Relaxed structures: Pnma Sb2S3(100) on I-42d CuGaSe2(110)

2 cells of Sb2S3(100) on 2 of CuGaSe2(110), with [010] along [1-10]; the film is strained by +3.0% and −1.6% in the plane and −0.6% along its normal. The learned potential PET-MAD placed the film on the substrate, for up to three pairs of terminations. DFT then relaxed up to 6 Å on each side of the interface, with the rest of the substrate held and the rest of the film rigid, and the same atoms of each slab alone.

The interface (24 Cu, 24 Ga, 48 S, 32 Sb and 48 Se atoms), relaxed in r2SCAN+rVV10:
176
Lattice="4.6083 6.4309 0 -8.9742 6.4309 0 0 0 60.48" pbc="T T F"
Se -3.401 2.473 7.151
Se -5.584 8.904 7.151
Se -7.938 5.701 7.493
Se -1.146 5.7 7.493
Cu -1.494 3.41 8.097
Ga -5.898 6.819 8.072
Ga 0.893 6.819 8.072
Cu -3.676 9.841 8.097
Cu -6.474 9.459 9.293
Cu 0.317 9.459 9.293
Se 0.098 2.423 9.506
Se -4.485 5.522 9.501
Se 2.306 5.522 9.501
Ga -2.25 6.434 9.491
Ga 4.541 6.435 9.491
Se -2.085 8.853 9.506
Cu -5.586 6.423 11.446
Cu 1.205 6.423 11.446
Se -5.537 8.832 11.437
Se 1.254 8.832 11.437
Ga -1.067 3.226 11.461
Se -7.863 5.647 11.481
Se -1.071 5.647 11.481
Ga -3.25 9.657 11.461
Cu 0 0 13.44
Ga -4.487 3.215 13.44
Ga 2.304 3.215 13.44
Se -4.448 5.639 13.424
Se 2.343 5.639 13.424
Cu -2.183 6.431 13.44
Se 0.021 2.399 13.455
Se -2.161 8.83 13.455
Se -3.356 2.424 15.433
Cu -1.091 3.215 15.418
Se -1.07 5.615 15.402
Ga -5.579 6.431 15.418
Ga 1.213 6.431 15.418
Se -5.539 8.855 15.433
Cu -3.274 9.646 15.418
Se -3.253 12.045 15.402
Ga 0 0 17.395
Se 0.039 2.424 17.38
Cu -4.487 3.215 17.395
Cu 2.304 3.215 17.395
Se -4.466 5.615 17.411
Se 2.326 5.615 17.411
Ga -2.183 6.431 17.395
Se -2.144 8.855 17.38
Ga -1.091 3.215 19.373
Se -7.843 5.639 19.389
Se -1.052 5.639 19.389
Cu -5.579 6.431 19.373
Cu 1.213 6.431 19.373
Se -5.557 8.83 19.358
Se 1.234 8.83 19.358
Ga -3.274 9.646 19.373
Se -4.448 5.639 21.336
Se 2.343 5.639 21.336
Cu 0 0 21.351
Se 0.021 2.399 21.367
Ga -4.487 3.215 21.351
Ga 2.304 3.215 21.351
Cu -2.183 6.431 21.351
Se -2.161 8.83 21.367
Se -3.356 2.424 23.344
Cu -1.091 3.215 23.329
Se -1.07 5.615 23.314
Ga -5.579 6.431 23.329
Ga 1.213 6.431 23.329
Se -5.539 8.855 23.344
Cu -3.274 9.646 23.329
Se -3.253 12.045 23.314
Ga -0.025 0.025 25.274
Se -0.009 2.451 25.312
Cu 2.253 3.246 25.275
Se -4.41 5.568 25.279
Ga -2.137 6.426 25.344
Se -2.108 8.848 25.251
Se 2.299 5.645 25.357
Cu 0.175 9.586 25.387
Se -7.806 5.655 27.206
Cu -5.515 6.364 27.203
Se -5.526 8.783 27.154
Ga -3.248 9.656 27.225
Ga -1.194 3.214 27.313
Se -1.037 5.637 27.388
Se 1.184 8.74 27.405
Cu 1.326 6.272 27.525
Ga 2.065 3.573 28.62
Cu 4.297 6.624 28.721
Ga -4.702 3.486 29.165
Se -2.277 8.908 29.245
Se 0.046 2.462 29.29
Se -4.612 5.798 29.274
Cu -2.333 6.474 29.286
Se 2.397 5.647 29.6
S -1.777 6.119 31.481
S 0.513 9.356 31.484
Sb -1.647 3.636 32.107
Sb 0.646 6.747 32.178
S -5.29 6.225 32.513
S -2.98 9.415 32.504
S 1.046 4.122 33.362
S 3.364 7.264 33.399
Sb -3.405 7.295 33.811
Sb -1.104 10.515 33.783
Sb -7.442 7.754 34.213
Sb -5.205 11.032 34.184
S -2.363 4.064 34.449
S -0.052 7.352 34.5
S -5.181 8.549 35.294
S -2.887 11.8 35.29
Sb 2.325 7.951 35.541
Sb 0.097 4.678 35.595
S 0.441 2.143 36.278
S 2.687 5.31 36.278
S -5.202 3.754 37.293
S -2.898 6.969 37.293
Sb -5.417 6.369 37.928
Sb -3.113 9.585 37.928
S -1.831 3.768 38.228
S 0.473 6.984 38.228
S -7.998 5.753 39.039
S -5.694 8.969 39.039
Sb -3.974 2.866 39.32
Sb -1.67 6.082 39.32
Sb 0.307 2.252 39.898
Sb 2.611 5.467 39.898
S -4.626 5.783 40.188
S -2.322 8.999 40.188
S -1.816 1.341 41.005
S 0.488 4.556 41.005
Sb -4.922 8.379 41.305
Sb -2.618 11.595 41.305
S -7.437 7.79 41.929
S -5.133 11.005 41.929
S -4.095 2.965 42.982
S -1.79 6.18 42.982
Sb -1.581 3.558 43.618
Sb 0.723 6.773 43.618
S -5.163 6.168 43.918
S -2.859 9.383 43.918
S -1.297 0.96 44.732
S 1.007 4.175 44.732
Sb -5.327 3.854 45.008
Sb -3.023 7.069 45.008
Sb -7.301 7.682 45.592
Sb -4.997 10.897 45.592
S -2.362 4.147 45.88
S -0.058 7.362 45.88
S -7.477 5.373 46.689
S -5.172 8.588 46.689
Sb -2.085 1.531 46.993
Sb 0.219 4.747 46.993
S 0.442 2.139 47.625
S 2.747 5.354 47.625
S -5.166 3.711 48.633
S -2.862 6.926 48.633
Sb -5.434 6.318 49.289
Sb -3.129 9.534 49.289
S -1.799 3.738 49.656
S 0.505 6.953 49.656
S -7.957 5.715 50.371
S -5.653 8.931 50.371
Sb -4.012 2.885 50.694
Sb -1.708 6.101 50.694
Sb 0.165 2.332 51.344
Sb 2.469 5.548 51.344
S -4.582 5.729 51.517
S -2.278 8.945 51.517
S -1.852 1.345 52.527
S 0.452 4.56 52.527
Sb -7.254 5.204 52.645
Sb -4.949 8.419 52.645
S -7.403 7.753 53.307
S -5.099 10.969 53.307

The strained slab of Pnma Sb2S3(100) alone (48 S and 32 Sb atoms), relaxed in r2SCAN+rVV10:
80
Lattice="4.6083 6.4309 0 -8.9742 6.4309 0 0 0 35.84" pbc="T T F"
S -4.098 2.94 7.061
S -1.795 6.156 7.059
Sb -1.629 3.603 7.735
Sb 0.674 6.817 7.736
S -5.22 6.177 7.877
S -2.916 9.392 7.877
S -1.287 0.924 8.861
S 1.018 4.138 8.859
Sb -5.467 3.92 9.03
Sb -3.163 7.135 9.03
Sb -7.339 7.697 9.687
Sb -5.035 10.912 9.687
S -2.346 4.117 10.003
S -0.042 7.333 10.004
S -7.452 5.343 10.733
S -5.148 8.558 10.733
Sb 0.194 4.719 11.098
Sb 2.496 7.935 11.1
S 0.461 2.105 11.739
S 2.765 5.32 11.74
S -5.204 3.745 12.757
S -2.9 6.961 12.757
Sb -5.419 6.361 13.391
Sb -3.115 9.576 13.391
S -1.833 3.76 13.692
S 0.471 6.975 13.692
S -8.001 5.745 14.503
S -5.697 8.96 14.503
Sb -3.976 2.858 14.784
Sb -1.672 6.073 14.784
Sb 0.305 2.243 15.362
Sb 2.609 5.458 15.362
S -4.629 5.775 15.652
S -2.325 8.99 15.652
S -1.818 1.332 16.469
S 0.486 4.548 16.469
Sb -4.925 8.371 16.769
Sb -2.62 11.586 16.769
S -7.439 7.781 17.393
S -5.135 10.997 17.393
S -4.097 2.956 18.445
S -1.793 6.172 18.445
Sb -1.584 3.549 19.082
Sb 0.721 6.765 19.082
S -5.165 6.159 19.381
S -2.861 9.374 19.381
S -1.3 0.951 20.196
S 1.004 4.167 20.196
Sb -5.329 3.845 20.472
Sb -3.025 7.06 20.472
Sb -7.303 7.673 21.056
Sb -4.999 10.888 21.056
S -2.365 4.138 21.343
S -0.061 7.354 21.343
S -7.479 5.364 22.153
S -5.175 8.579 22.153
Sb -2.087 1.522 22.456
Sb 0.217 4.738 22.456
S 0.44 2.13 23.089
S 2.744 5.346 23.089
S -2.864 6.917 24.097
S -0.56 10.133 24.097
Sb -5.436 6.31 24.753
Sb -3.132 9.525 24.753
S -1.802 3.729 25.119
S 0.503 6.945 25.119
S -7.96 5.707 25.835
S -5.656 8.922 25.835
Sb -4.014 2.877 26.158
Sb -1.71 6.092 26.158
Sb 0.163 2.324 26.808
Sb 2.467 5.539 26.808
S -4.584 5.721 26.981
S -2.28 8.936 26.981
S -1.855 1.336 27.991
S 0.449 4.551 27.991
Sb -4.952 8.41 28.108
Sb -2.648 11.626 28.108
S -7.406 7.745 28.771
S -5.102 10.96 28.771
